Relaxed crystal structures

TaSe2 (P63mc), relaxed in vdW-DF-cx:
{"group": "P6_3mc", "cell": {"a": 3.426, "c": 25.191}, "sites": [["Ta", "2b", "1/3", "2/3", 0], ["Ta", "2b", "1/3", "2/3", 0.2478], ["Se", "2a", 0, 0, 0.0664], ["Se", "2a", 0, 0, 0.4331], ["Se", "2b", "1/3", "2/3", 0.6813], ["Se", "2b", "1/3", "2/3", 0.8147]]}

Ta3NbSe2 (P4mm), relaxed in vdW-DF-cx:
{"group": "P4mm", "cell": {"a": 3.365, "c": 9.76}, "sites": [["Ta", "1a", 0, 0, 0], ["Ta", "1a", 0, 0, 0.3209], ["Ta", "1b", 0.5, 0.5, 0.1547], ["Nb", "1b", 0.5, 0.5, 0.83], ["Se", "1a", 0, 0, 0.7098], ["Se", "1b", 0.5, 0.5, 0.4463]]}

TaNbSe (P4/nmm), relaxed in vdW-DF-cx:
{"group": "P4/nmm", "origin": 2, "cell": {"a": 3.368, "c": 9.697}, "sites": [["Ta", "2c", 0.25, 0.25, 0.0781], ["Nb", "2c", 0.25, 0.25, 0.7509], ["Se", "2c", 0.25, 0.25, 0.3702]]}

Ta2Se (P4/nmm), relaxed in vdW-DF-cx:
{"group": "P4/nmm", "origin": 2, "cell": {"a": 3.362, "c": 9.814}, "sites": [["Ta", "2c", 0.25, 0.25, 0.0768], ["Ta", "2c", 0.25, 0.25, 0.7576], ["Se", "2c", 0.25, 0.25, 0.3668]]}

Ta2Se (P-3m1), relaxed in vdW-DF-cx:
{"group": "P-3m1", "cell": {"a": 3.219, "c": 13.005}, "sites": [["Ta", "2d", "1/3", "2/3", 0.0796], ["Ta", "2c", 0, 0, 0.2458], ["Se", "2d", "1/3", "2/3", 0.3829]]}

HfTaSe4 (C2/m), relaxed in vdW-DF-cx:
{"group": "C2/m", "cell": {"a": 13.738, "b": 3.562, "c": 6.192, "beta": 116.5}, "sites": [["Hf", "2a", 0, 0, 0], ["Ta", "2d", 0, 0.5, 0.5], ["Se", "4i", 0.1322, 0, 0.7924], ["Se", "4i", 0.3668, 0, 0.6943]]}

TiTaSe (P4/nmm), relaxed in vdW-DF-cx:
{"group": "P4/nmm", "origin": 2, "cell": {"a": 3.335, "c": 9.66}, "sites": [["Ti", "2c", 0.25, 0.25, 0.2534], ["Ta", "2c", 0.25, 0.25, 0.9218], ["Se", "2c", 0.25, 0.25, 0.6367]]}
